Relaxed structures from a DFT study of octafluorocyclobutane adsorbed on hydroxylated wurtzite ZnO(10-10), with 3.0 terminal OH, 3.0 bridging OH and 3.0 H2O per nm²

They can include metastable forms and reference structures, such as a clean host or a free molecule. Learned potentials proposed many of the starting structures, and made any amorphous part.

A slab (C4F8H32O80Zn64), relaxed in r2SCAN+rVV10 with the first 88 atoms held:
188
Lattice="12.9027 0 0 0 10.3924 0 0 0 35" pbc="T T F"
H 1.854 4.167 5.003
H 8.318 4.17 5.008
H 1.847 9.373 5
H 8.319 9.37 5.009
H 6.069 4.037 5.57
H 12.515 4.037 5.569
H 6.075 9.238 5.571
H 12.517 9.236 5.568
O 1.286 4.003 5.761
O 5.088 4.026 5.765
O 7.744 4.007 5.762
O 11.533 4.026 5.764
O 1.282 9.206 5.76
O 5.092 9.226 5.764
O 7.747 9.205 5.763
O 11.533 9.224 5.76
H 4.942 3.122 6.176
H 11.389 3.121 6.174
H 4.946 8.321 6.171
H 11.388 8.32 6.169
H 1.544 2.453 6.562
H 7.999 2.456 6.565
H 1.546 7.647 6.561
H 8.002 7.651 6.565
O 4.84 1.925 7.349
O 11.291 1.925 7.347
Zn 1.596 5.087 7.326
Zn 8.048 5.091 7.327
O 4.841 7.121 7.347
O 11.292 7.121 7.347
Zn 1.595 10.286 7.326
Zn 8.048 10.287 7.33
Zn 4.858 0.016 7.388
Zn 11.307 0.016 7.384
O 1.598 1.899 7.387
O 8.049 1.902 7.389
Zn 4.857 5.213 7.388
Zn 11.308 5.212 7.388
O 1.599 7.095 7.386
O 8.051 7.097 7.39
Zn 3.285 2.573 8.286
Zn 6.37 2.577 8.334
Zn 9.738 2.574 8.288
Zn 12.822 2.575 8.333
O 3.223 4.545 8.29
O 9.675 4.546 8.292
Zn 3.287 7.769 8.285
Zn 6.372 7.772 8.333
Zn 9.739 7.77 8.288
Zn 12.823 7.772 8.332
O 3.223 9.742 8.289
O 9.676 9.742 8.292
O 0.008 4.541 8.365
O 6.46 4.542 8.366
O 0.007 9.737 8.365
O 6.46 9.737 8.367
O 3.217 1.942 10.145
O 9.669 1.943 10.146
O 3.217 7.139 10.144
O 9.669 7.139 10.147
O 0 1.941 10.18
O 6.451 1.942 10.181
Zn 0.002 5.164 10.217
Zn 3.221 5.161 10.169
Zn 6.453 5.164 10.218
Zn 9.673 5.161 10.171
O 0 7.138 10.18
O 6.451 7.138 10.181
Zn 0.001 10.359 10.217
Zn 3.221 10.357 10.169
Zn 6.452 10.36 10.218
Zn 9.673 10.357 10.171
Zn 1.617 2.58 11.08
Zn 4.825 2.575 11.082
Zn 8.068 2.58 11.08
Zn 11.278 2.576 11.082
O 1.624 4.546 11.136
O 4.824 4.545 11.131
O 8.075 4.546 11.136
O 11.277 4.545 11.132
Zn 1.617 7.777 11.079
Zn 4.826 7.771 11.081
Zn 8.068 7.777 11.08
Zn 11.279 7.772 11.082
O 1.623 9.742 11.136
O 4.824 9.74 11.131
O 8.075 9.743 11.136
O 11.276 9.74 11.132
O 1.598 1.961 12.952
O 4.841 1.959 12.957
O 8.046 1.962 12.952
O 11.294 1.96 12.957
Zn 1.611 5.191 12.987
Zn 4.84 5.183 12.984
Zn 8.053 5.192 12.986
Zn 11.293 5.183 12.984
O 1.599 7.16 12.951
O 4.843 7.156 12.957
O 8.047 7.16 12.953
O 11.294 7.156 12.957
Zn 1.608 10.385 12.99
Zn 4.84 10.379 12.984
Zn 8.058 10.386 12.99
Zn 11.293 10.381 12.984
Zn -0.001 2.579 13.918
Zn 3.216 2.582 13.879
Zn 6.447 2.579 13.916
Zn 9.666 2.582 13.873
O 0.005 4.556 13.919
O 3.222 4.555 13.904
O 6.452 4.558 13.93
O 9.668 4.554 13.892
Zn 3.217 7.779 13.878
Zn 6.448 7.775 13.919
Zn 9.668 7.782 13.873
Zn 12.901 7.779 13.914
O 0.002 9.756 13.93
O 3.221 9.751 13.905
O 6.452 9.753 13.928
O 9.673 9.754 13.903
O 3.207 1.958 15.727
O 9.658 1.955 15.721
Zn 9.738 5.199 15.731
O 3.21 7.153 15.726
O 9.661 7.162 15.723
O 6.445 1.963 15.794
O 12.897 1.963 15.797
Zn 3.299 5.188 15.75
Zn 6.38 5.186 15.79
Zn 12.843 5.191 15.775
O 6.446 7.159 15.797
O 12.9 7.164 15.79
Zn 3.299 10.386 15.751
Zn 6.382 10.382 15.787
Zn 9.753 10.382 15.751
Zn 12.835 10.381 15.791
Zn 4.812 2.63 16.702
Zn 11.261 2.639 16.684
O 1.618 4.511 16.689
O 4.831 4.539 16.737
O 8.07 4.513 16.693
O 11.277 4.547 16.691
Zn 4.813 7.827 16.703
Zn 11.269 7.828 16.7
O 1.619 9.707 16.695
O 4.832 9.735 16.734
O 8.069 9.707 16.691
O 11.285 9.739 16.743
Zn 1.618 2.507 16.77
Zn 8.07 2.509 16.758
Zn 1.621 7.701 16.765
Zn 8.072 7.702 16.765
H 1.665 5.07 17.512
H 8.127 5.068 17.517
H 1.673 10.264 17.518
H 8.118 10.262 17.514
H 4.736 0.54 17.913
H 11.19 0.555 17.922
H 4.726 5.736 17.914
H 11.185 5.714 17.854
O 1.936 1.413 18.326
O 4.588 1.443 18.324
O 8.384 1.412 18.316
O 11.014 1.459 18.321
O 1.921 6.607 18.324
O 4.578 6.639 18.325
O 8.396 6.615 18.325
O 11.055 6.608 18.302
H 10.02 1.448 18.482
H 3.604 1.451 18.515
H 3.597 6.649 18.52
H 10.075 6.626 18.506
H 1.373 1.572 19.088
H 7.837 1.582 19.087
H 1.334 6.751 19.071
H 7.836 6.778 19.089
F 12.708 3.847 19.153
F 10.031 3.951 19.416
C 12.249 3.53 20.368
C 10.681 3.571 20.52
F 12.805 2.385 20.78
F 12.884 5.827 20.903
F 10.148 2.45 21.007
F 10.235 5.867 21.24
C 12.38 4.7 21.414
C 10.817 4.72 21.59
F 0.144 4.363 22.521
F 10.418 4.355 22.812

A slab (C4F8H32O80Zn64), relaxed in r2SCAN+rVV10 with the first 88 atoms held:
188
Lattice="12.9027 0 0 0 10.3924 0 0 0 35" pbc="T T F"
H 1.854 4.167 5.003
H 8.318 4.17 5.008
H 1.847 9.373 5
H 8.319 9.37 5.009
H 6.069 4.037 5.57
H 12.515 4.037 5.569
H 6.075 9.238 5.571
H 12.517 9.236 5.568
O 1.286 4.003 5.761
O 5.088 4.026 5.765
O 7.744 4.007 5.762
O 11.533 4.026 5.764
O 1.282 9.206 5.76
O 5.092 9.226 5.764
O 7.747 9.205 5.763
O 11.533 9.224 5.76
H 4.942 3.122 6.176
H 11.389 3.121 6.174
H 4.946 8.321 6.171
H 11.388 8.32 6.169
H 1.544 2.453 6.562
H 7.999 2.456 6.565
H 1.546 7.647 6.561
H 8.002 7.651 6.565
O 4.84 1.925 7.349
O 11.291 1.925 7.347
Zn 1.596 5.087 7.326
Zn 8.048 5.091 7.327
O 4.841 7.121 7.347
O 11.292 7.121 7.347
Zn 1.595 10.286 7.326
Zn 8.048 10.287 7.33
Zn 4.858 0.016 7.388
Zn 11.307 0.016 7.384
O 1.598 1.899 7.387
O 8.049 1.902 7.389
Zn 4.857 5.213 7.388
Zn 11.308 5.212 7.388
O 1.599 7.095 7.386
O 8.051 7.097 7.39
Zn 3.285 2.573 8.286
Zn 6.37 2.577 8.334
Zn 9.738 2.574 8.288
Zn 12.822 2.575 8.333
O 3.223 4.545 8.29
O 9.675 4.546 8.292
Zn 3.287 7.769 8.285
Zn 6.372 7.772 8.333
Zn 9.739 7.77 8.288
Zn 12.823 7.772 8.332
O 3.223 9.742 8.289
O 9.676 9.742 8.292
O 0.008 4.541 8.365
O 6.46 4.542 8.366
O 0.007 9.737 8.365
O 6.46 9.737 8.367
O 3.217 1.942 10.145
O 9.669 1.943 10.146
O 3.217 7.139 10.144
O 9.669 7.139 10.147
O 0 1.941 10.18
O 6.451 1.942 10.181
Zn 0.002 5.164 10.217
Zn 3.221 5.161 10.169
Zn 6.453 5.164 10.218
Zn 9.673 5.161 10.171
O 0 7.138 10.18
O 6.451 7.138 10.181
Zn 0.001 10.359 10.217
Zn 3.221 10.357 10.169
Zn 6.452 10.36 10.218
Zn 9.673 10.357 10.171
Zn 1.617 2.58 11.08
Zn 4.825 2.575 11.082
Zn 8.068 2.58 11.08
Zn 11.278 2.576 11.082
O 1.624 4.546 11.136
O 4.824 4.545 11.131
O 8.075 4.546 11.136
O 11.277 4.545 11.132
Zn 1.617 7.777 11.079
Zn 4.826 7.771 11.081
Zn 8.068 7.777 11.08
Zn 11.279 7.772 11.082
O 1.623 9.742 11.136
O 4.824 9.74 11.131
O 8.075 9.743 11.136
O 11.276 9.74 11.132
O 1.595 1.961 12.952
O 4.843 1.959 12.956
O 8.052 1.961 12.952
O 11.295 1.959 12.957
Zn 1.6 5.193 12.985
Zn 4.841 5.184 12.982
Zn 8.064 5.192 12.986
Zn 11.293 5.184 12.985
O 1.597 7.162 12.953
O 4.843 7.157 12.957
O 8.051 7.161 12.952
O 11.296 7.157 12.958
Zn 1.607 10.386 12.99
Zn 4.842 10.38 12.984
Zn 8.061 10.386 12.99
Zn 11.293 10.379 12.985
Zn 3.216 2.581 13.872
Zn 6.452 2.579 13.914
Zn 9.669 2.583 13.878
Zn 12.9 2.58 13.919
O 0.001 4.558 13.931
O 3.216 4.553 13.886
O 6.457 4.556 13.916
O 9.674 4.556 13.904
Zn 3.217 7.783 13.874
Zn 6.45 7.779 13.914
Zn 9.67 7.78 13.879
Zn 12.9 7.777 13.921
O 0.002 9.755 13.931
O 3.222 9.755 13.904
O 6.453 9.756 13.929
O 9.674 9.752 13.905
O 3.209 1.955 15.72
O 9.661 1.959 15.725
Zn 3.283 5.2 15.723
O 3.211 7.164 15.724
O 9.662 7.155 15.726
O 6.449 1.962 15.792
O 12.899 1.965 15.797
Zn 6.394 5.192 15.771
Zn 9.751 5.19 15.75
Zn 12.832 5.188 15.79
O 6.45 7.164 15.79
O 12.9 7.161 15.8
Zn 3.303 10.382 15.752
Zn 6.386 10.382 15.79
Zn 9.751 10.387 15.752
Zn 12.835 10.384 15.791
Zn 4.814 2.637 16.679
Zn 11.264 2.631 16.703
O 1.619 4.516 16.69
O 4.824 4.547 16.679
O 8.069 4.513 16.687
O 11.283 4.54 16.736
Zn 4.82 7.827 16.702
Zn 11.265 7.828 16.704
O 1.62 9.71 16.698
O 4.835 9.736 16.742
O 8.071 9.709 16.697
O 11.284 9.736 16.735
Zn 1.623 2.511 16.759
Zn 8.072 2.509 16.766
Zn 1.623 7.703 16.768
Zn 8.073 7.703 16.766
H 1.68 5.07 17.514
H 8.117 5.072 17.511
H 1.673 10.263 17.522
H 8.122 10.268 17.519
H 4.728 5.707 17.826
H 11.181 0.543 17.917
H 4.744 0.551 17.922
H 11.178 5.737 17.915
O 1.951 1.434 18.326
O 8.381 1.419 18.324
O 11.032 1.447 18.325
O 4.583 1.457 18.322
O 1.953 6.613 18.324
O 4.609 6.591 18.3
O 8.373 6.607 18.322
O 11.03 6.641 18.325
H 3.592 1.463 18.495
H 10.048 1.456 18.515
H 3.627 6.614 18.502
H 10.048 6.649 18.519
H 1.405 1.611 19.096
H 7.815 1.591 19.081
F 6.223 3.881 19.149
H 7.789 6.745 19.072
H 1.395 6.77 19.09
F 4.04 3.937 19.477
C 5.236 3.891 20.06
F 6.36 1.861 20.874
F 6.457 5.841 20.93
C 5.406 2.759 21.135
C 5.462 4.981 21.169
F 4.258 2.145 21.431
F 4.344 5.64 21.483
C 5.811 3.845 22.2
F 7.114 3.807 22.502
F 5.08 3.847 23.314

A slab (C4F8H32O80Zn64), relaxed in r2SCAN+rVV10 with the first 88 atoms held:
188
Lattice="12.9027 0 0 0 10.3924 0 0 0 35" pbc="T T F"
H 1.854 4.167 5.003
H 8.318 4.17 5.008
H 1.847 9.373 5
H 8.319 9.37 5.009
H 6.069 4.037 5.57
H 12.515 4.037 5.569
H 6.075 9.238 5.571
H 12.517 9.236 5.568
O 1.286 4.003 5.761
O 5.088 4.026 5.765
O 7.744 4.007 5.762
O 11.533 4.026 5.764
O 1.282 9.206 5.76
O 5.092 9.226 5.764
O 7.747 9.205 5.763
O 11.533 9.224 5.76
H 4.942 3.122 6.176
H 11.389 3.121 6.174
H 4.946 8.321 6.171
H 11.388 8.32 6.169
H 1.544 2.453 6.562
H 7.999 2.456 6.565
H 1.546 7.647 6.561
H 8.002 7.651 6.565
O 4.84 1.925 7.349
O 11.291 1.925 7.347
Zn 1.596 5.087 7.326
Zn 8.048 5.091 7.327
O 4.841 7.121 7.347
O 11.292 7.121 7.347
Zn 1.595 10.286 7.326
Zn 8.048 10.287 7.33
Zn 4.858 0.016 7.388
Zn 11.307 0.016 7.384
O 1.598 1.899 7.387
O 8.049 1.902 7.389
Zn 4.857 5.213 7.388
Zn 11.308 5.212 7.388
O 1.599 7.095 7.386
O 8.051 7.097 7.39
Zn 3.285 2.573 8.286
Zn 6.37 2.577 8.334
Zn 9.738 2.574 8.288
Zn 12.822 2.575 8.333
O 3.223 4.545 8.29
O 9.675 4.546 8.292
Zn 3.287 7.769 8.285
Zn 6.372 7.772 8.333
Zn 9.739 7.77 8.288
Zn 12.823 7.772 8.332
O 3.223 9.742 8.289
O 9.676 9.742 8.292
O 0.008 4.541 8.365
O 6.46 4.542 8.366
O 0.007 9.737 8.365
O 6.46 9.737 8.367
O 3.217 1.942 10.145
O 9.669 1.943 10.146
O 3.217 7.139 10.144
O 9.669 7.139 10.147
O 0 1.941 10.18
O 6.451 1.942 10.181
Zn 0.002 5.164 10.217
Zn 3.221 5.161 10.169
Zn 6.453 5.164 10.218
Zn 9.673 5.161 10.171
O 0 7.138 10.18
O 6.451 7.138 10.181
Zn 0.001 10.359 10.217
Zn 3.221 10.357 10.169
Zn 6.452 10.36 10.218
Zn 9.673 10.357 10.171
Zn 1.617 2.58 11.08
Zn 4.825 2.575 11.082
Zn 8.068 2.58 11.08
Zn 11.278 2.576 11.082
O 1.624 4.546 11.136
O 4.824 4.545 11.131
O 8.075 4.546 11.136
O 11.277 4.545 11.132
Zn 1.617 7.777 11.079
Zn 4.826 7.771 11.081
Zn 8.068 7.777 11.08
Zn 11.279 7.772 11.082
O 1.623 9.742 11.136
O 4.824 9.74 11.131
O 8.075 9.743 11.136
O 11.276 9.74 11.132
O 1.599 1.964 12.952
O 4.843 1.96 12.957
O 8.047 1.965 12.954
O 11.294 1.96 12.957
Zn 1.609 5.19 12.989
Zn 4.84 5.184 12.984
Zn 8.058 5.189 12.99
Zn 11.293 5.184 12.985
O 1.599 7.158 12.951
O 4.842 7.156 12.957
O 8.046 7.158 12.952
O 11.294 7.156 12.956
Zn 1.612 10.388 12.987
Zn 4.84 10.379 12.984
Zn 8.051 10.389 12.985
Zn 11.292 10.38 12.983
Zn -0.001 2.583 13.914
Zn 3.218 2.584 13.879
Zn 6.448 2.58 13.92
Zn 9.668 2.587 13.874
O 0.002 4.56 13.929
O 3.221 4.556 13.905
O 6.452 4.558 13.93
O 9.673 4.558 13.904
Zn 3.216 7.779 13.877
Zn 6.447 7.776 13.918
Zn 9.666 7.776 13.874
Zn 12.901 7.775 13.915
O 9.666 9.749 13.887
O 0.005 9.752 13.916
O 3.222 9.752 13.904
O 6.451 9.755 13.932
Zn 9.731 0 15.724
O 3.211 1.96 15.726
O 9.661 1.965 15.723
O 3.208 7.156 15.725
O 9.659 7.152 15.722
O 0 1.967 15.79
O 6.447 1.964 15.799
Zn 3.298 5.191 15.752
Zn 6.382 5.188 15.789
Zn 9.753 5.187 15.752
Zn 12.834 5.186 15.79
O 6.446 7.161 15.797
O 12.896 7.16 15.793
Zn 3.3 10.387 15.751
Zn 6.38 10.384 15.792
Zn 12.844 10.387 15.77
Zn 4.814 2.633 16.704
Zn 11.271 2.627 16.701
O 1.618 4.515 16.697
O 4.831 4.542 16.736
O 8.069 4.515 16.695
O 11.285 4.536 16.739
Zn 4.811 7.827 16.703
Zn 11.264 7.834 16.691
O 1.617 9.71 16.686
O 4.83 9.736 16.738
O 8.069 9.709 16.694
O 11.274 9.743 16.682
Zn 1.622 2.508 16.765
Zn 8.073 2.51 16.765
Zn 1.617 7.705 16.764
Zn 8.073 7.703 16.762
H 1.667 5.072 17.519
H 8.121 5.071 17.518
H 1.662 10.264 17.512
H 8.129 10.263 17.518
H 11.172 0.5 17.814
H 4.727 0.542 17.915
H 4.726 5.739 17.916
H 11.192 5.744 17.914
O 1.922 1.417 18.326
O 4.579 1.446 18.325
O 8.403 1.424 18.323
O 11.054 1.385 18.293
O 1.922 6.62 18.326
O 4.577 6.643 18.325
O 8.389 6.614 18.323
O 11.038 6.65 18.317
H 10.071 1.418 18.489
H 3.597 1.456 18.518
H 3.594 6.653 18.517
H 10.053 6.655 18.505
H 1.346 1.572 19.079
H 7.853 1.591 19.094
H 1.345 6.787 19.077
H 7.834 6.783 19.089
F 12.733 9.208 19.169
F 10.043 9.166 19.426
C 12.276 9.538 20.382
C 10.705 9.522 20.531
F 12.844 0.283 20.79
F 12.888 7.237 20.929
F 10.198 0.259 21.028
F 10.23 7.226 21.23
C 12.386 8.37 21.432
C 10.821 8.364 21.594
F 0.141 8.705 22.544
F 10.414 8.723 22.816

A slab (C4F8H32O80Zn64), relaxed in r2SCAN+rVV10 with the first 88 atoms held:
188
Lattice="12.9027 0 0 0 10.3924 0 0 0 35" pbc="T T F"
H 1.854 4.167 5.003
H 8.318 4.17 5.008
H 1.847 9.373 5
H 8.319 9.37 5.009
H 6.069 4.037 5.57
H 12.515 4.037 5.569
H 6.075 9.238 5.571
H 12.517 9.236 5.568
O 1.286 4.003 5.761
O 5.088 4.026 5.765
O 7.744 4.007 5.762
O 11.533 4.026 5.764
O 1.282 9.206 5.76
O 5.092 9.226 5.764
O 7.747 9.205 5.763
O 11.533 9.224 5.76
H 4.942 3.122 6.176
H 11.389 3.121 6.174
H 4.946 8.321 6.171
H 11.388 8.32 6.169
H 1.544 2.453 6.562
H 7.999 2.456 6.565
H 1.546 7.647 6.561
H 8.002 7.651 6.565
O 4.84 1.925 7.349
O 11.291 1.925 7.347
Zn 1.596 5.087 7.326
Zn 8.048 5.091 7.327
O 4.841 7.121 7.347
O 11.292 7.121 7.347
Zn 1.595 10.286 7.326
Zn 8.048 10.287 7.33
Zn 4.858 0.016 7.388
Zn 11.307 0.016 7.384
O 1.598 1.899 7.387
O 8.049 1.902 7.389
Zn 4.857 5.213 7.388
Zn 11.308 5.212 7.388
O 1.599 7.095 7.386
O 8.051 7.097 7.39
Zn 3.285 2.573 8.286
Zn 6.37 2.577 8.334
Zn 9.738 2.574 8.288
Zn 12.822 2.575 8.333
O 3.223 4.545 8.29
O 9.675 4.546 8.292
Zn 3.287 7.769 8.285
Zn 6.372 7.772 8.333
Zn 9.739 7.77 8.288
Zn 12.823 7.772 8.332
O 3.223 9.742 8.289
O 9.676 9.742 8.292
O 0.008 4.541 8.365
O 6.46 4.542 8.366
O 0.007 9.737 8.365
O 6.46 9.737 8.367
O 3.217 1.942 10.145
O 9.669 1.943 10.146
O 3.217 7.139 10.144
O 9.669 7.139 10.147
O 0 1.941 10.18
O 6.451 1.942 10.181
Zn 0.002 5.164 10.217
Zn 3.221 5.161 10.169
Zn 6.453 5.164 10.218
Zn 9.673 5.161 10.171
O 0 7.138 10.18
O 6.451 7.138 10.181
Zn 0.001 10.359 10.217
Zn 3.221 10.357 10.169
Zn 6.452 10.36 10.218
Zn 9.673 10.357 10.171
Zn 1.617 2.58 11.08
Zn 4.825 2.575 11.082
Zn 8.068 2.58 11.08
Zn 11.278 2.576 11.082
O 1.624 4.546 11.136
O 4.824 4.545 11.131
O 8.075 4.546 11.136
O 11.277 4.545 11.132
Zn 1.617 7.777 11.079
Zn 4.826 7.771 11.081
Zn 8.068 7.777 11.08
Zn 11.279 7.772 11.082
O 1.623 9.742 11.136
O 4.824 9.74 11.131
O 8.075 9.743 11.136
O 11.276 9.74 11.132
O 1.598 1.963 12.952
O 4.844 1.96 12.956
O 8.049 1.964 12.953
O 11.292 1.96 12.956
Zn 1.607 5.191 12.988
Zn 4.843 5.185 12.983
Zn 8.059 5.192 12.989
Zn 11.289 5.184 12.984
O 1.598 7.16 12.952
O 4.843 7.157 12.957
O 8.047 7.161 12.954
O 11.29 7.156 12.956
Zn 1.608 10.386 12.989
Zn 4.843 10.38 12.983
Zn 8.058 10.387 12.99
Zn 11.289 10.38 12.983
Zn 3.218 2.585 13.873
Zn 6.45 2.582 13.917
Zn 9.668 2.584 13.878
Zn 12.899 2.581 13.913
O 0 4.558 13.922
O 3.223 4.557 13.898
O 6.453 4.56 13.93
O 9.671 4.557 13.905
Zn 3.217 7.78 13.877
Zn 6.447 7.778 13.921
Zn 9.667 7.78 13.879
Zn 12.898 7.776 13.912
O 0 9.754 13.922
O 3.223 9.752 13.9
O 6.453 9.756 13.931
O 9.671 9.753 13.906
O 3.215 1.959 15.72
O 9.663 1.962 15.726
Zn 3.297 5.192 15.744
O 3.208 7.159 15.727
O 9.66 7.157 15.727
Zn 3.308 10.388 15.744
O 6.447 1.968 15.795
O 12.896 1.963 15.789
Zn 6.382 5.193 15.789
Zn 9.751 5.193 15.751
Zn 12.833 5.186 15.782
O 6.441 7.166 15.801
O 12.891 7.16 15.788
Zn 6.383 10.387 15.791
Zn 9.75 10.389 15.752
Zn 12.826 10.385 15.779
Zn 4.814 2.64 16.696
Zn 11.269 2.633 16.702
O 1.618 4.509 16.672
O 4.83 4.549 16.735
O 8.069 4.518 16.695
O 11.284 4.543 16.735
Zn 4.807 7.833 16.709
Zn 11.266 7.83 16.703
O 1.621 9.71 16.666
O 4.833 9.742 16.74
O 8.07 9.714 16.696
O 11.283 9.739 16.736
Zn 1.624 2.505 16.752
Zn 8.074 2.511 16.762
Zn 1.613 7.699 16.759
Zn 8.071 7.707 16.764
H 1.67 5.079 17.491
H 8.121 5.072 17.519
H 1.648 10.232 17.502
H 8.121 10.269 17.519
H 11.191 0.544 17.917
H 4.712 0.554 17.916
H 4.713 5.737 17.91
H 11.187 5.739 17.911
O 8.384 1.429 18.327
O 11.043 1.448 18.327
O 4.575 1.461 18.322
O 1.883 6.575 18.303
O 4.567 6.639 18.329
O 8.387 6.627 18.329
O 11.044 6.642 18.326
O 1.902 1.468 18.354
H 3.596 1.49 18.523
H 10.06 1.459 18.518
H 3.592 6.644 18.537
H 10.063 6.655 18.521
H 1.237 6.663 19.009
H 7.814 1.594 19.083
H 1.343 1.743 19.086
H 7.816 6.787 19.085
F 3.138 9.243 19.344
F 0.443 9.252 19.296
C 0.986 9.604 20.468
C 2.563 9.603 20.496
F 3.092 0.35 20.944
F 0.443 0.353 20.898
F 0.447 7.305 21.072
F 3.098 7.314 21.171
C 0.967 8.45 21.536
C 2.54 8.456 21.576
F 0.388 8.78 22.69
F 3.043 8.824 22.757
